Computed properties of La4AgS7 (C2/m)

La4AgS7 was built from La4AgO7 (C2/m; itself a constructed crystal) by replacing O by S.

Structure relaxed by r2SCAN in the program VASP. Relaxed separately: PBEsol (VASP) and the machine-learned potential SevenNet-0.

Computing times, on virtual CPUs of a shared Intel Xeon server
Method | k-points | One run
r2SCAN (VASP) | 7×7×7 | 4.5 min on 16 CPUs
PBEsol (VASP) | 7×7×7 | 3.5 min on 16 CPUs
HSE06 (VASP) | 6×6×6 | 89 min on 16 CPUs
SevenNet-0 | n/a | under 1 s on 1 CPU
One run is the wall time to compute the 12-atom cell from scratch, at fixed geometry with those k-points, plus any analysis of its bands, orbitals and charges, which differs between methods. HSE06 (VASP) takes its exact exchange from every second k-point along each axis.

A machine-learned potential finds that this structure, once disturbed, distorts and gains at least 15 meV per atom. The formation energy's elemental references include the S8 molecule. The density of states is a broadened average over interpolated bands, and can be 20% or more from the value at the Fermi level itself.

data_La4AgS7
_symmetry_space_group_name_H-M 'C2/m'
_symmetry_Int_Tables_number 12
_cell_length_a 15.374
_cell_length_b 4.891
_cell_length_c 10.71
_cell_angle_alpha 90
_cell_angle_beta 131.19
_cell_angle_gamma 90
loop_
_atom_site_label
_atom_site_fract_x
_atom_site_fract_y
_atom_site_fract_z
S1 0 0.5 0
S2 0.0775 0 0.2833
S3 0.7888 0 0.1401
S4 0.3613 0 0.44
Ag1 0 0 0
La1 0.2696 0 0.6658
La2 0.4136 0 0.2197

Method | Formation energy (eV/atom) | Volume per atom (Å³) | Bulk modulus (GPa) | Density of states within 0.4 eV of E_F (states/eV per atom)
r2SCAN | −2.059 | 25.25 | n/a | 0.06
PBEsol | −1.811 | 24.10 | n/a | 0.06
SevenNet-0 | −1.786 | 25.13 | 63 | n/a

It has no band gap in r2SCAN, and the states at the Fermi level are mainly S p and Ag d. It has none in HSE06 either.

At 0 K, SevenNet-0 finds no imaginary vibration in a supercell of 24 atoms.